Relaxed structures from a DFT study of Ni(CH2CHCH2)Cp adsorbed on Ni/Si-terminated NiSi(111) precovered with 2.6 Si per nm²

They can include metastable forms and reference structures, such as a clean host or a free molecule. Learned potentials proposed many of the starting structures, and made any amorphous part.

A slab (C8H10Ni43Si51, net moment 0.4 μB), relaxed in rev-vdW-DF2 with the first 51 atoms held:
112
Lattice="12.2077 0 0 -3.6401 9.4845 0 0 0 27.5" pbc="T T F"
Si 10.925 0.632 6
Si 5.643 3.794 6
Si 0.36 6.955 6
Ni 10.224 2.833 6.214
Ni 4.942 5.995 6.214
Ni -0.341 9.156 6.214
Si 5.426 0.475 6.349
Si 0.144 3.637 6.349
Si 7.069 6.798 6.349
Si 1.746 1.488 6.425
Si 8.671 4.65 6.425
Si 3.389 7.811 6.425
Ni 3.874 2.291 6.56
Ni -1.409 5.453 6.56
Ni 5.516 8.614 6.56
Si 8.455 1.331 6.774
Si 3.172 4.492 6.774
Si -2.11 7.654 6.774
Ni 6.365 2.25 7.511
Ni 1.083 5.412 7.511
Ni 8.008 8.573 7.511
Ni -0.119 1.743 7.78
Ni 6.806 4.905 7.78
Ni 1.523 8.066 7.78
Si 9.998 2.662 8.517
Si 4.716 5.824 8.517
Si -0.567 8.985 8.517
Ni 2.372 1.702 8.731
Ni 9.297 4.863 8.731
Ni 4.015 8.025 8.731
Si 6.102 0.357 8.942
Si 4.499 2.505 8.866
Si 0.82 3.518 8.942
Si -0.783 5.667 8.866
Si 7.745 6.68 8.942
Si 6.142 8.828 8.866
Ni 8.229 1.16 9.077
Ni 2.947 4.321 9.077
Ni -2.336 7.483 9.077
Si 0.603 0.2 9.291
Si 7.528 3.361 9.291
Si 2.246 6.522 9.291
Ni 10.721 1.119 10.028
Ni 5.438 4.28 10.028
Ni 0.156 7.441 10.028
Ni 4.236 0.612 10.296
Ni -1.046 3.773 10.296
Ni 5.879 6.934 10.296
Si 2.147 1.531 11.033
Si 9.072 4.692 11.033
Si 3.789 7.854 11.033
Ni 6.745 0.576 11.216
Ni 8.373 6.883 11.205
Ni 1.447 3.732 11.255
Si 8.877 1.378 11.421
Si 3.586 4.51 11.428
Si -0.123 5.55 11.435
Si -1.717 7.659 11.42
Si 5.179 2.383 11.452
Si 6.811 8.701 11.451
Ni 0.368 0.015 11.551
Ni 7.309 3.193 11.612
Ni 2.026 6.346 11.598
Si -0.313 2.23 11.787
Si 6.62 5.399 11.814
Si 1.349 8.561 11.781
Ni 4.517 6.302 12.527
Ni 9.801 3.179 12.576
Ni -0.83 9.408 12.621
Ni 3.308 2.55 12.838
Ni 4.945 8.898 12.811
Ni -1.96 5.758 12.9
Si 6.524 0.346 13.547
Si 8.18 6.769 13.515
Si 1.251 3.495 13.577
Ni 5.695 2.485 13.732
Ni 0.473 5.635 13.668
Ni 7.324 8.851 13.756
Si -2.768 9.482 13.842
Si 9.543 1.218 13.984
Ni -0.501 1.885 13.989
Si 7.847 2.94 13.957
Si 4.316 4.383 14.03
Ni 6.495 5.046 14.049
Si 2.62 6.138 13.975
Ni 1.2 8.138 13.964
Si -0.959 7.439 14.211
Si 4.178 0.859 14.342
Si -1.06 4.088 14.424
Si 5.783 7.231 14.355
Si 8.868 4.892 14.798
Si 2.012 1.763 15.012
Si 3.615 8.076 14.973
C -1.651 7.584 16.026
H -2.735 7.783 16.021
H 0.477 5.728 16.191
H -1.173 8.511 16.405
Ni 10.285 4.471 16.641
H 10.438 1.556 16.719
H 7.977 2.684 16.714
C -0.231 5.688 17.022
C -1.355 6.504 17.022
C 10.119 2.399 17.328
C 8.829 3.011 17.306
H 0.155 5.268 17.95
H -1.892 6.634 17.968
C 10.902 3.079 18.294
C 8.822 4.072 18.265
H -0.267 2.86 18.534
H 7.98 4.724 18.484
C 10.092 4.091 18.89
H -1.786 4.806 19.642

A slab (C8H10Ni43Si51), relaxed in rev-vdW-DF2 with the first 51 atoms held:
112
Lattice="12.2077 0 0 -3.6401 9.4845 0 0 0 27.5" pbc="T T F"
Si 10.925 0.632 6
Si 5.643 3.794 6
Si 0.36 6.955 6
Ni 10.224 2.833 6.214
Ni 4.942 5.995 6.214
Ni -0.341 9.156 6.214
Si 5.426 0.475 6.349
Si 0.144 3.637 6.349
Si 7.069 6.798 6.349
Si 1.746 1.488 6.425
Si 8.671 4.65 6.425
Si 3.389 7.811 6.425
Ni 3.874 2.291 6.56
Ni -1.409 5.453 6.56
Ni 5.516 8.614 6.56
Si 8.455 1.331 6.774
Si 3.172 4.492 6.774
Si -2.11 7.654 6.774
Ni 6.365 2.25 7.511
Ni 1.083 5.412 7.511
Ni 8.008 8.573 7.511
Ni -0.119 1.743 7.78
Ni 6.806 4.905 7.78
Ni 1.523 8.066 7.78
Si 9.998 2.662 8.517
Si 4.716 5.824 8.517
Si -0.567 8.985 8.517
Ni 2.372 1.702 8.731
Ni 9.297 4.863 8.731
Ni 4.015 8.025 8.731
Si 6.102 0.357 8.942
Si 4.499 2.505 8.866
Si 0.82 3.518 8.942
Si -0.783 5.667 8.866
Si 7.745 6.68 8.942
Si 6.142 8.828 8.866
Ni 8.229 1.16 9.077
Ni 2.947 4.321 9.077
Ni -2.336 7.483 9.077
Si 0.603 0.2 9.291
Si 7.528 3.361 9.291
Si 2.246 6.522 9.291
Ni 10.721 1.119 10.028
Ni 5.438 4.28 10.028
Ni 0.156 7.441 10.028
Ni 4.236 0.612 10.296
Ni -1.046 3.773 10.296
Ni 5.879 6.934 10.296
Si 2.147 1.531 11.033
Si 9.072 4.692 11.033
Si 3.789 7.854 11.033
Ni 6.742 0.57 11.232
Ni 1.447 3.731 11.208
Ni 8.393 6.887 11.181
Si 8.874 1.363 11.42
Si 5.191 2.384 11.443
Si 3.581 4.506 11.415
Si 6.824 8.702 11.441
Si -0.121 5.541 11.474
Si -1.69 7.676 11.458
Ni 0.383 0.014 11.605
Ni 7.323 3.195 11.641
Ni 2.023 6.347 11.597
Si -0.312 2.222 11.789
Si 6.622 5.394 11.758
Si 1.32 8.558 11.801
Ni 4.518 6.293 12.51
Ni 2.841 0.011 12.596
Ni 9.834 3.128 12.552
Ni 3.324 2.571 12.811
Ni 4.955 8.889 12.812
Ni -1.947 5.714 12.946
Si 8.121 6.709 13.437
Si 1.225 3.508 13.484
Si 6.555 0.34 13.554
Ni 5.712 2.474 13.726
Ni 0.472 5.649 13.725
Ni 7.326 8.811 13.743
Si 9.591 1.209 13.972
Ni -0.427 1.829 14.005
Si 7.867 2.921 14.014
Si 4.303 4.365 14.01
Ni 6.467 4.999 13.951
Si 2.633 6.146 13.962
Ni 1.206 8.156 14.008
Si -2.723 9.189 14.008
Si -0.958 7.519 14.059
Si 5.783 7.197 14.338
Si 4.226 0.867 14.38
Si -0.968 4.065 14.615
Si 2.031 1.635 14.737
Si 8.843 4.91 14.755
Si 3.627 8.068 14.996
H 1.938 4.113 16.098
H 9.301 2.653 16.4
C 8.823 5.471 16.572
H 9.268 6.481 16.627
Ni -0.786 4.109 16.942
H 7.759 5.582 16.862
H 0.875 6.466 16.889
C 1.292 4.249 16.962
C 9.698 3.145 17.292
C 0.753 5.513 17.398
C 9.525 4.526 17.502
H 1.217 2.195 17.863
C 0.941 3.245 17.912
H 9.85 2.479 18.144
H 9.58 4.875 18.54
C 0.042 5.271 18.591
C 0.143 3.87 18.901
H -0.514 6.009 19.164
H -0.338 3.375 19.742

A slab (C8H10Ni43Si51), relaxed in rev-vdW-DF2 with the first 51 atoms held:
112
Lattice="12.2077 0 0 -3.6401 9.4845 0 0 0 27.5" pbc="T T F"
Si 10.925 0.632 6
Si 5.643 3.794 6
Si 0.36 6.955 6
Ni 10.224 2.833 6.214
Ni 4.942 5.995 6.214
Ni -0.341 9.156 6.214
Si 5.426 0.475 6.349
Si 0.144 3.637 6.349
Si 7.069 6.798 6.349
Si 1.746 1.488 6.425
Si 8.671 4.65 6.425
Si 3.389 7.811 6.425
Ni 3.874 2.291 6.56
Ni -1.409 5.453 6.56
Ni 5.516 8.614 6.56
Si 8.455 1.331 6.774
Si 3.172 4.492 6.774
Si -2.11 7.654 6.774
Ni 6.365 2.25 7.511
Ni 1.083 5.412 7.511
Ni 8.008 8.573 7.511
Ni -0.119 1.743 7.78
Ni 6.806 4.905 7.78
Ni 1.523 8.066 7.78
Si 9.998 2.662 8.517
Si 4.716 5.824 8.517
Si -0.567 8.985 8.517
Ni 2.372 1.702 8.731
Ni 9.297 4.863 8.731
Ni 4.015 8.025 8.731
Si 6.102 0.357 8.942
Si 4.499 2.505 8.866
Si 0.82 3.518 8.942
Si -0.783 5.667 8.866
Si 7.745 6.68 8.942
Si 6.142 8.828 8.866
Ni 8.229 1.16 9.077
Ni 2.947 4.321 9.077
Ni -2.336 7.483 9.077
Si 0.603 0.2 9.291
Si 7.528 3.361 9.291
Si 2.246 6.522 9.291
Ni 10.721 1.119 10.028
Ni 5.438 4.28 10.028
Ni 0.156 7.441 10.028
Ni 4.236 0.612 10.296
Ni -1.046 3.773 10.296
Ni 5.879 6.934 10.296
Si 2.147 1.531 11.033
Si 9.072 4.692 11.033
Si 3.789 7.854 11.033
Ni 6.754 0.576 11.236
Ni 1.457 3.735 11.24
Ni 8.378 6.886 11.202
Si 5.21 2.382 11.435
Si 3.591 4.512 11.424
Si -1.708 7.668 11.413
Si 6.83 8.708 11.434
Si 8.88 1.405 11.454
Si -0.112 5.536 11.452
Ni 0.381 0.026 11.613
Ni 7.331 3.188 11.587
Ni 2.023 6.342 11.608
Si -0.309 2.239 11.774
Si 6.613 5.371 11.802
Si 1.339 8.555 11.781
Ni 4.506 6.3 12.549
Ni -0.776 9.456 12.518
Ni 9.845 3.187 12.61
Ni 3.339 2.539 12.808
Ni 4.976 8.853 12.793
Ni -1.957 5.706 12.881
Si 6.567 0.329 13.533
Si 8.173 6.671 13.495
Si 1.265 3.46 13.559
Ni 5.732 2.449 13.724
Ni 0.46 5.597 13.717
Ni 7.354 8.791 13.735
Si 9.556 1.214 13.92
Si -0.959 7.53 13.942
Ni -0.438 1.791 13.955
Si 4.339 4.333 14.003
Ni 6.522 4.954 14.014
Si 2.615 6.068 13.987
Ni 1.221 8.134 13.98
Si -2.685 9.278 13.989
Si 4.182 0.846 14.316
Si 5.843 7.17 14.352
Si -1.016 4.003 14.506
Si 8.848 4.621 14.553
Si 7.704 2.539 14.768
Si 3.665 8.001 14.894
Si 2.024 1.701 14.96
H -2.702 7.219 16.216
H 10.343 1.769 16.366
H -0.103 6.428 16.384
Ni 10.031 4.449 16.615
C 7.585 2.366 16.673
H 7.396 1.29 16.861
C -2.291 6.515 16.937
H 6.686 2.912 17.003
C -0.91 6.113 17.04
C 10.1 2.434 17.197
C 8.785 2.805 17.447
H 10.844 2.467 17.995
C 9.214 5.928 18.028
C -0.779 5.285 18.182
H 8.152 6.04 18.234
H 8.562 3.233 18.427
H 0.138 4.808 18.518
C 10.153 5.189 18.8
H 9.922 4.593 19.681

A slab (C8H10Ni43Si51), relaxed in rev-vdW-DF2 with the first 51 atoms held:
112
Lattice="12.2077 0 0 -3.6401 9.4845 0 0 0 27.5" pbc="T T F"
Si 10.925 0.632 6
Si 5.643 3.794 6
Si 0.36 6.955 6
Ni 10.224 2.833 6.214
Ni 4.942 5.995 6.214
Ni -0.341 9.156 6.214
Si 5.426 0.475 6.349
Si 0.144 3.637 6.349
Si 7.069 6.798 6.349
Si 1.746 1.488 6.425
Si 8.671 4.65 6.425
Si 3.389 7.811 6.425
Ni 3.874 2.291 6.56
Ni -1.409 5.453 6.56
Ni 5.516 8.614 6.56
Si 8.455 1.331 6.774
Si 3.172 4.492 6.774
Si -2.11 7.654 6.774
Ni 6.365 2.25 7.511
Ni 1.083 5.412 7.511
Ni 8.008 8.573 7.511
Ni -0.119 1.743 7.78
Ni 6.806 4.905 7.78
Ni 1.523 8.066 7.78
Si 9.998 2.662 8.517
Si 4.716 5.824 8.517
Si -0.567 8.985 8.517
Ni 2.372 1.702 8.731
Ni 9.297 4.863 8.731
Ni 4.015 8.025 8.731
Si 6.102 0.357 8.942
Si 4.499 2.505 8.866
Si 0.82 3.518 8.942
Si -0.783 5.667 8.866
Si 7.745 6.68 8.942
Si 6.142 8.828 8.866
Ni 8.229 1.16 9.077
Ni 2.947 4.321 9.077
Ni -2.336 7.483 9.077
Si 0.603 0.2 9.291
Si 7.528 3.361 9.291
Si 2.246 6.522 9.291
Ni 10.721 1.119 10.028
Ni 5.438 4.28 10.028
Ni 0.156 7.441 10.028
Ni 4.236 0.612 10.296
Ni -1.046 3.773 10.296
Ni 5.879 6.934 10.296
Si 2.147 1.531 11.033
Si 9.072 4.692 11.033
Si 3.789 7.854 11.033
Ni 6.746 0.558 11.211
Ni 1.454 3.732 11.234
Ni 8.371 6.897 11.229
Si 5.179 2.378 11.441
Si 3.586 4.518 11.415
Si -0.092 5.547 11.449
Si -1.699 7.664 11.42
Si 8.869 1.343 11.454
Si 6.798 8.709 11.46
Ni 0.383 0.021 11.592
Ni 7.309 3.176 11.605
Ni 2.043 6.356 11.637
Si 6.634 5.384 11.75
Si -0.314 2.23 11.799
Si 1.336 8.556 11.778
Ni 4.551 6.28 12.547
Ni -0.773 9.454 12.511
Ni 9.78 3.151 12.562
Ni 3.299 2.575 12.803
Ni -1.967 5.727 12.816
Ni 4.961 8.874 12.958
Si 6.489 0.383 13.495
Si 8.166 6.668 13.538
Si 1.265 3.518 13.567
Ni 5.689 2.494 13.729
Ni 0.431 5.647 13.727
Ni 7.392 8.817 13.684
Ni 6.477 4.947 13.918
Ni -0.452 1.837 14.004
Si 7.86 2.939 13.989
Si 4.284 4.366 13.992
Si 2.595 6.126 14.001
Si -0.992 7.527 14.022
Ni 1.169 8.18 13.986
Si -2.664 9.303 13.976
Si 9.589 1.205 14.059
Si 4.125 0.901 14.302
Si -1.092 4.041 14.343
Si 5.863 7.205 14.423
Si 8.939 4.867 14.886
Si 1.974 1.749 14.992
Si 3.451 8.121 14.957
H 6.471 1.478 16.342
C 6.27 7.284 16.326
H 6.819 8.24 16.408
H 3.824 5.806 16.528
H 7.035 6.494 16.482
H 0.89 9.238 17.129
C 6.525 0.815 17.203
Ni 3.63 8.375 17.176
C 4.068 6.429 17.394
C 5.243 7.205 17.411
C 1.837 9.4 17.639
C 7.591 0.753 18.148
H 8.516 1.322 18.105
H 3.625 6.095 18.335
H 5.644 7.472 18.397
C 2.276 8.777 18.824
C 3.587 9.275 19.13
H 1.737 8.019 19.387
H 4.2 8.959 19.971

A slab (C8H10Ni43Si51), relaxed in rev-vdW-DF2 with the first 51 atoms held:
112
Lattice="12.2077 0 0 -3.6401 9.4845 0 0 0 27.5" pbc="T T F"
Si 10.925 0.632 6
Si 5.643 3.794 6
Si 0.36 6.955 6
Ni 10.224 2.833 6.214
Ni 4.942 5.995 6.214
Ni -0.341 9.156 6.214
Si 5.426 0.475 6.349
Si 0.144 3.637 6.349
Si 7.069 6.798 6.349
Si 1.746 1.488 6.425
Si 8.671 4.65 6.425
Si 3.389 7.811 6.425
Ni 3.874 2.291 6.56
Ni -1.409 5.453 6.56
Ni 5.516 8.614 6.56
Si 8.455 1.331 6.774
Si 3.172 4.492 6.774
Si -2.11 7.654 6.774
Ni 6.365 2.25 7.511
Ni 1.083 5.412 7.511
Ni 8.008 8.573 7.511
Ni -0.119 1.743 7.78
Ni 6.806 4.905 7.78
Ni 1.523 8.066 7.78
Si 9.998 2.662 8.517
Si 4.716 5.824 8.517
Si -0.567 8.985 8.517
Ni 2.372 1.702 8.731
Ni 9.297 4.863 8.731
Ni 4.015 8.025 8.731
Si 6.102 0.357 8.942
Si 4.499 2.505 8.866
Si 0.82 3.518 8.942
Si -0.783 5.667 8.866
Si 7.745 6.68 8.942
Si 6.142 8.828 8.866
Ni 8.229 1.16 9.077
Ni 2.947 4.321 9.077
Ni -2.336 7.483 9.077
Si 0.603 0.2 9.291
Si 7.528 3.361 9.291
Si 2.246 6.522 9.291
Ni 10.721 1.119 10.028
Ni 5.438 4.28 10.028
Ni 0.156 7.441 10.028
Ni 4.236 0.612 10.296
Ni -1.046 3.773 10.296
Ni 5.879 6.934 10.296
Si 2.147 1.531 11.033
Si 9.072 4.692 11.033
Si 3.789 7.854 11.033
Ni 6.736 0.572 11.226
Ni 1.449 3.736 11.243
Ni 8.39 6.884 11.169
Si 8.861 1.357 11.399
Si 5.199 2.389 11.445
Si 3.589 4.514 11.433
Si -1.694 7.662 11.443
Si 6.824 8.699 11.437
Si -0.124 5.538 11.48
Ni 0.386 0.011 11.597
Ni 2.023 6.342 11.608
Ni 7.327 3.206 11.653
Si -0.291 2.226 11.769
Si 6.609 5.4 11.77
Si 1.33 8.554 11.792
Ni 9.835 3.113 12.519
Ni 4.505 6.312 12.553
Ni -0.786 9.479 12.563
Ni 3.334 2.555 12.811
Ni 4.953 8.887 12.805
Ni -1.956 5.695 12.961
Si 8.136 6.707 13.42
Si 6.56 0.34 13.548
Si 1.245 3.491 13.562
Ni 5.737 2.475 13.732
Ni 0.453 5.607 13.74
Ni 7.344 8.813 13.727
Si 9.567 1.211 13.919
Ni -0.451 1.806 13.95
Si 4.32 4.351 14.019
Ni 6.489 5.004 13.972
Si 2.606 6.082 13.998
Si -0.961 7.527 13.998
Ni 1.214 8.135 13.991
Si -2.697 9.245 13.993
Si 7.894 2.963 14.061
Si 4.231 0.857 14.34
Si 5.825 7.207 14.357
Si -1.089 3.989 14.508
Si 2.063 1.676 14.852
Si 8.849 4.968 14.859
Si 3.642 8.02 14.924
H -0.522 6.11 16.199
H 11.754 0.927 16.27
H 8.859 6.931 16.392
C 8.868 5.836 16.564
Ni -1.332 3.661 16.844
H 9.15 1.307 16.86
C 11.383 1.594 17.043
H 7.91 5.58 17.045
C -0.826 5.588 17.109
C 9.991 1.771 17.371
C 10.023 5.424 17.43
H -0.08 5.613 17.907
C -0.032 2.312 17.983
H 1.053 2.362 17.998
C 9.932 2.625 18.489
H 9.776 5.292 18.488
C -0.926 2.97 18.86
H 9.027 2.969 18.985
H -0.648 3.642 19.67

A slab (Ni42Si51), relaxed in rev-vdW-DF2 with the first 51 atoms held:
93
Lattice="12.2077 0 0 -3.6401 9.4845 0 0 0 27.5" pbc="T T F"
Si 10.925 0.632 6
Si 5.643 3.794 6
Si 0.36 6.955 6
Ni 10.224 2.833 6.214
Ni 4.942 5.995 6.214
Ni -0.341 9.156 6.214
Si 5.426 0.475 6.349
Si 0.144 3.637 6.349
Si 7.069 6.798 6.349
Si 1.746 1.488 6.425
Si 8.671 4.65 6.425
Si 3.389 7.811 6.425
Ni 3.874 2.291 6.56
Ni -1.409 5.453 6.56
Ni 5.516 8.614 6.56
Si 8.455 1.331 6.774
Si 3.172 4.492 6.774
Si -2.11 7.654 6.774
Ni 6.365 2.25 7.511
Ni 1.083 5.412 7.511
Ni 8.008 8.573 7.511
Ni -0.119 1.743 7.78
Ni 6.806 4.905 7.78
Ni 1.523 8.066 7.78
Si 9.998 2.662 8.517
Si 4.716 5.824 8.517
Si -0.567 8.985 8.517
Ni 2.372 1.702 8.731
Ni 9.297 4.863 8.731
Ni 4.015 8.025 8.731
Si 6.102 0.357 8.942
Si 4.499 2.505 8.866
Si 0.82 3.518 8.942
Si -0.783 5.667 8.866
Si 7.745 6.68 8.942
Si 6.142 8.828 8.866
Ni 8.229 1.16 9.077
Ni 2.947 4.321 9.077
Ni -2.336 7.483 9.077
Si 0.603 0.2 9.291
Si 7.528 3.361 9.291
Si 2.246 6.522 9.291
Ni 10.721 1.119 10.028
Ni 5.438 4.28 10.028
Ni 0.156 7.441 10.028
Ni 4.236 0.612 10.296
Ni -1.046 3.773 10.296
Ni 5.879 6.934 10.296
Si 2.147 1.531 11.033
Si 9.072 4.692 11.033
Si 3.789 7.854 11.033
Ni 6.742 0.564 11.226
Ni 1.46 3.725 11.227
Ni 8.384 6.887 11.227
Si 8.874 1.351 11.43
Si 5.191 2.381 11.434
Si 3.591 4.512 11.43
Si -0.092 5.543 11.434
Si -1.691 7.674 11.43
Si 6.833 8.704 11.435
Ni 0.387 0.018 11.609
Ni 7.313 3.179 11.609
Ni 2.03 6.341 11.609
Si -0.311 2.229 11.793
Si 6.614 5.391 11.794
Si 1.331 8.552 11.793
Ni 9.785 3.147 12.555
Ni 4.502 6.309 12.556
Ni -0.781 9.469 12.555
Ni 3.334 2.548 12.806
Ni -1.948 5.71 12.807
Ni 4.976 8.871 12.807
Si 6.558 0.322 13.546
Si 1.275 3.484 13.547
Si 8.201 6.646 13.547
Ni 5.728 2.451 13.719
Ni 0.445 5.613 13.719
Ni 7.371 8.774 13.719
Si 9.603 1.175 14.021
Ni -0.43 1.8 13.99
Si 7.886 2.906 13.996
Si 4.321 4.336 14.022
Ni 6.495 4.961 13.991
Si 2.603 6.066 13.995
Si -0.961 7.498 14.023
Ni 1.213 8.123 13.991
Si -2.679 9.228 13.995
Si 4.203 0.848 14.339
Si -1.081 4.01 14.339
Si 5.845 7.171 14.34
Si 2.033 1.668 14.887
Si 8.957 4.83 14.888
Si 3.675 7.99 14.885
